Relaxed surfaces of ZrMnFe (Amm2)

Miller indices refer to the conventional cell with roughly a = 8.2 Å, b = 5.0 Å, c = 8.7 Å. A slab's termination, or an adsorbate's site, needn't be the most stable one. Unless it was free, the lattice is the bulk crystal's, which may come from another functional.

A (001) slab (12 Fe, 12 Mn and 12 Zr atoms, net moment 38.9 μB), relaxed in r2SCAN with the first 12 atoms held:
36
Lattice="5.0622 0 0 0 8.2758 0 0 0 27.0117" pbc="T T F"
Zr 2.479 2.618 11.986
Mn 5.016 4.138 11.977
Zr 2.479 5.658 11.986
Mn 1.282 0 12.784
Mn 3.798 0 12.781
Fe 4.979 2.102 13.5
Fe 4.979 6.174 13.5
Fe 1.18 4.138 14.212
Fe 3.72 4.138 14.22
Mn 5.031 0 15.035
Zr 2.438 1.597 14.978
Zr 2.438 6.679 14.978
Mn 2.415 4.138 7.458
Zr 4.926 2.625 7.611
Zr 4.926 5.651 7.611
Mn 1.41 0 8.273
Mn 3.986 0 8.288
Fe 2.515 2.1 9.011
Fe 2.515 6.176 9.011
Fe 1.225 4.138 9.732
Fe 3.751 4.138 9.745
Zr 5.054 1.612 10.512
Zr 5.054 6.664 10.512
Mn 2.627 0 10.559
Mn 2.405 4.138 16.422
Zr 4.934 2.608 16.458
Zr 4.934 5.668 16.458
Mn 1.142 0 17.312
Mn 3.714 0 17.336
Fe 2.372 2.121 17.993
Fe 2.372 6.155 17.993
Fe 1.097 4.138 18.628
Fe 3.69 4.138 18.608
Zr 4.777 1.68 19.426
Zr 4.777 6.596 19.426
Mn 2.288 0 19.623

A (011) slab (12 Fe, 12 Mn and 12 Zr atoms, net moment 37.2 μB), relaxed in r2SCAN with the first 12 atoms held:
36
Lattice="5.1853 0 0 0 8.2758 0 0 0 26.6394" pbc="T T F"
Mn 5.14 0 11.936
Zr 2.557 1.597 11.871
Zr 2.557 6.679 11.871
Mn 1.263 4.138 12.583
Fe 3.859 4.138 12.596
Fe 5.115 2.102 13.32
Fe 5.115 6.174 13.32
Mn 1.236 0 14.137
Mn 3.816 0 14.138
Zr 2.53 2.618 14.767
Fe 5.138 4.138 14.769
Zr 2.53 5.658 14.767
Mn 2.643 0 7.525
Zr 0.085 1.532 7.559
Zr 0.085 6.744 7.559
Mn 3.91 4.138 8.162
Fe 1.278 4.138 8.362
Fe 2.566 2.088 8.945
Fe 2.566 6.188 8.945
Mn 1.265 0 9.758
Mn 3.905 0 9.752
Zr 5.149 2.603 10.376
Fe 2.589 4.138 10.413
Zr 5.149 5.672 10.376
Zr 5.114 1.615 16.245
Zr 5.114 6.66 16.245
Mn 2.511 0 16.306
Fe 1.221 4.138 16.968
Mn 3.838 4.138 16.982
Fe 2.477 2.135 17.711
Fe 2.477 6.141 17.711
Mn 1.182 0 18.492
Mn 3.807 0 18.494
Zr 5.086 2.598 19.11
Fe 2.462 4.138 19.112
Zr 5.086 5.678 19.11

A (100) slab (8 Fe, 8 Mn and 8 Zr atoms, net moment 26.2 μB), relaxed in r2SCAN with the first 8 atoms held:
24
Lattice="5.1017 0 0 2.4272 4.4423 0 0 0 30.0321" pbc="T T F"
Zr 7.517 4.439 13.235
Fe 5.012 2.936 13.74
Zr 2.484 1.467 14.256
Fe 5.04 1.486 15.776
Mn 3.693 3.698 15.776
Fe 6.242 3.702 15.776
Zr 2.484 1.467 17.295
Fe 5.012 2.936 17.812
Mn 3.727 3.723 7.421
Fe 5.072 1.491 7.678
Fe 6.289 3.725 7.697
Zr 2.524 1.479 8.921
Fe 5.007 2.944 9.543
Zr 0.02 0 10.077
Mn 2.617 0.037 11.63
Mn 1.285 2.246 11.629
Mn 3.814 2.241 11.638
Zr 7.512 4.436 18.304
Mn 2.607 0.037 19.916
Mn 1.283 2.241 19.924
Mn 3.817 2.245 19.924
Zr 7.519 4.431 21.405
Fe 5.015 2.953 22.008
Zr 2.468 1.437 22.443

A (213) slab (20 Fe, 20 Mn and 20 Zr atoms, net moment 62.7 μB), relaxed in r2SCAN with the first 22 atoms held:
60
Lattice="8.8881 0 0 0.142 9.7209 0 0 0 25.0524" pbc="T T F"
Mn 3.878 6.883 10.748
Fe 8.326 6.884 10.746
Fe 7.594 9.273 10.75
Mn 2.351 1.971 10.832
Mn 6.794 1.98 10.816
Fe 3.079 4.469 10.784
Zr 6.054 4.918 11.04
Zr 4.654 9.706 11.011
Fe 1.629 6.209 11.842
Mn 0.103 1.306 11.911
Zr 6.054 7.505 12.634
Zr 4.512 2.703 12.687
Fe 3.811 5.546 12.917
Mn 8.251 5.545 12.919
Fe 3.079 7.935 12.921
Mn 2.279 0.643 12.987
Mn 6.724 0.633 13.003
Fe 7.452 3.131 12.955
Zr 1.539 3.58 13.211
Zr 0.139 8.368 13.182
Fe 6.002 4.871 14.012
Mn 4.618 9.689 14.082
Mn 0.263 4.046 7.594
Fe 1.877 8.878 7.684
Zr 5.956 0.328 8.312
Zr 4.746 5.555 8.377
Mn 8.408 8.232 8.52
Mn 2.514 3.304 8.563
Mn 6.901 3.304 8.643
Fe 3.136 0.789 8.688
Fe 3.92 8.199 8.669
Fe 7.606 5.74 8.769
Zr 0.169 1.301 8.854
Zr 1.675 6.273 8.877
Fe 6.133 7.57 9.685
Mn 4.644 2.625 9.755
Zr 0.145 4.022 10.503
Zr 1.658 8.832 10.5
Zr 1.545 6.172 14.802
Zr 8.892 1.384 14.862
Fe 2.952 1.797 15.133
Mn 3.762 4.216 15.07
Fe 8.178 4.211 15.092
Fe 7.444 6.568 15.14
Mn 6.777 9 15.138
Mn 2.352 9.046 15.197
Zr 5.912 2.263 15.348
Zr 4.519 7.037 15.305
Fe 1.464 3.54 16.181
Mn 0.122 8.308 16.323
Zr 5.881 4.837 16.936
Zr 4.335 0.114 16.972
Fe 7.306 0.468 17.055
Fe 2.915 5.33 17.09
Fe 3.607 2.886 17.169
Mn 8.046 2.891 17.304
Zr 8.903 5.601 17.421
Mn 6.604 7.64 17.427
Mn 2.364 7.751 17.436
Zr 1.365 0.97 17.514

A (013) slab (20 Fe, 20 Mn and 20 Zr atoms, net moment 61.2 μB), relaxed in r2SCAN with the first 24 atoms held:
60
Lattice="8.2758 0 0 0 8.8881 0 0 0 26.5675" pbc="T T F"
Fe 2.102 1.436 11.349
Fe 6.174 1.436 11.349
Fe 4.138 2.886 11.336
Zr 1.597 4.376 11.345
Zr 6.679 4.376 11.345
Zr 2.618 7.349 11.331
Zr 5.658 7.349 11.331
Mn 0 8.785 11.418
Fe 4.138 0.704 12.6
Mn 4.138 5.152 12.602
Mn 0 2.164 12.701
Mn 0 6.609 12.682
Zr 1.597 0.003 13.895
Zr 6.679 0.003 13.895
Zr 2.618 2.976 13.881
Zr 5.658 2.976 13.881
Fe 2.102 5.951 13.899
Fe 6.174 5.951 13.899
Fe 4.138 7.401 13.886
Mn 0 4.412 13.968
Fe 4.138 5.219 15.15
Mn 4.138 0.779 15.151
Mn 0 2.236 15.232
Mn 0 6.679 15.25
Mn 4.138 5.079 7.446
Mn 0 1.851 7.542
Mn 0 6.427 7.517
Fe 4.138 0.682 7.618
Zr 2.621 2.871 8.807
Zr 5.655 2.871 8.807
Fe 4.138 7.274 8.841
Zr 1.648 8.704 8.798
Zr 6.628 8.704 8.798
Mn 0 4.208 8.925
Fe 2.114 5.815 8.853
Fe 6.162 5.815 8.853
Mn 4.138 0.662 10.045
Fe 4.138 5.093 10.044
Mn 0 2.048 10.094
Mn 0 6.54 10.147
Fe 4.138 3.027 16.445
Zr 1.615 4.519 16.424
Zr 6.661 4.519 16.424
Zr 2.622 7.493 16.396
Zr 5.654 7.493 16.396
Fe 2.107 1.57 16.488
Fe 6.169 1.57 16.488
Mn 0 0.07 16.553
Mn 4.138 5.241 17.69
Fe 4.138 0.891 17.755
Mn 0 6.827 17.759
Mn 0 2.329 17.906
Fe 2.145 6.177 18.795
Fe 6.13 6.177 18.795
Fe 4.138 7.547 18.82
Zr 1.693 0.172 18.9
Zr 6.583 0.172 18.9
Zr 2.597 3.175 18.933
Zr 5.679 3.175 18.933
Mn 0 4.677 19.11

A (302) slab (20 Fe, 20 Mn and 20 Zr atoms, net moment 62.1 μB), relaxed in r2SCAN with the first 19 atoms held:
60
Lattice="5.0622 0 0 -2.2762 15.776 0 0 0 26.5592" pbc="T T F"
Mn 1.352 1.878 11.261
Mn 3.898 1.875 11.263
Zr 2.608 4.657 11.424
Mn 0.124 8.544 12.013
Fe 2.703 12.127 12.197
Mn 0.309 15.735 12.443
Zr 0.033 3.928 13.073
Fe 1.349 6.642 13.186
Fe 3.89 6.635 13.19
Zr 2.649 9.334 13.312
Fe 2.533 2.368 13.428
Zr 0.162 11.134 13.402
Mn -0.995 13.839 13.611
Mn 1.521 13.842 13.609
Zr -0.008 0.845 13.773
Mn 2.57 4.733 14.362
Fe 0.087 8.316 14.546
Mn 2.755 11.923 14.792
Zr 2.479 0.116 15.422
Fe 0.061 3.737 7.62
Mn 2.779 7.723 7.707
Zr 0.191 11.572 8.369
Fe -1 14.241 8.648
Fe 1.501 14.246 8.631
Zr 0.014 1.087 8.655
Zr 2.593 2.974 8.791
Fe 2.727 9.978 8.801
Mn 1.475 5.677 8.911
Mn 3.99 5.682 8.85
Zr 0.185 8.529 9.121
Mn 2.738 12.338 9.682
Fe 2.547 0.214 9.8
Mn 0.132 3.755 10.081
Zr 2.664 7.735 10.716
Fe -1.086 10.456 10.836
Fe 1.439 10.457 10.835
Zr 0.203 13.134 10.968
Fe 0.104 6.19 11.073
Zr 2.788 14.954 11.085
Fe 1.266 2.822 15.538
Fe 3.785 2.829 15.518
Zr 0.035 5.521 15.646
Zr 2.601 7.344 15.762
Fe 2.714 14.349 15.784
Mn -1.098 10.041 15.957
Mn 1.476 10.016 15.993
Zr 0.156 12.783 16.113
Mn -0.057 0.964 16.738
Fe 2.448 4.426 16.94
Mn 0.135 8.113 17.163
Zr 2.642 12.121 17.777
Fe -1.066 14.802 17.771
Fe 1.394 14.787 17.773
Zr 2.451 1.697 17.964
Zr -0.079 3.504 17.984
Fe 0.077 10.585 18.056
Mn 3.756 6.182 18.241
Mn 1.256 6.211 18.386
Zr 2.67 8.995 18.405
Mn 0.127 12.931 19.087

A (010) slab (20 Fe, 20 Mn and 20 Zr atoms, net moment 61.6 μB), relaxed in r2SCAN with the first 24 atoms held:
60
Lattice="8.2758 0 0 0 8.9557 0 0 0 26.4582" pbc="T T F"
Zr 2.618 1.429 11.287
Zr 5.658 1.429 11.287
Zr 1.597 4.421 11.303
Zr 6.679 4.421 11.303
Mn 4.138 5.898 11.293
Fe 2.102 7.422 11.286
Fe 6.174 7.422 11.286
Mn 0 8.955 11.366
Mn 0 2.199 12.621
Fe 4.138 3.639 12.571
Mn 0 6.68 12.636
Fe 4.138 8.109 12.561
Mn 4.138 1.372 13.824
Fe 2.102 2.896 13.816
Fe 6.174 2.896 13.816
Zr 2.618 5.859 13.818
Zr 5.658 5.859 13.818
Zr 1.597 8.851 13.834
Zr 6.679 8.851 13.834
Mn 0 4.429 13.897
Fe 4.138 3.583 15.092
Fe 4.138 8.069 15.102
Mn 0 2.154 15.167
Mn 0 6.629 15.152
Mn 0 2.297 7.506
Mn 0 6.967 7.497
Fe 4.138 3.731 7.682
Fe 4.138 7.962 7.664
Zr 1.637 0.011 8.783
Zr 6.639 0.011 8.783
Mn 4.138 1.423 8.78
Fe 2.123 3.003 8.788
Fe 6.153 3.003 8.788
Zr 2.619 5.89 8.774
Zr 5.656 5.89 8.774
Mn 0 4.591 8.853
Fe 4.138 8.14 10.044
Mn 0 2.244 10.081
Fe 4.138 3.66 10.079
Mn 0 6.758 10.052
Zr 2.621 1.325 16.324
Zr 5.655 1.325 16.324
Zr 1.61 4.323 16.347
Zr 6.666 4.323 16.347
Mn 4.138 5.796 16.366
Fe 2.108 7.326 16.386
Fe 6.168 7.326 16.386
Mn 0 8.832 16.457
Fe 4.138 3.562 17.611
Mn 0 2.036 17.683
Fe 4.138 7.973 17.661
Mn 0 6.57 17.798
Fe 2.111 2.787 18.61
Fe 6.165 2.787 18.61
Zr 2.615 5.711 18.827
Zr 5.661 5.711 18.827
Zr 1.666 8.716 18.772
Zr 6.61 8.716 18.772
Mn 4.138 1.296 18.869
Mn 0 4.272 19.065
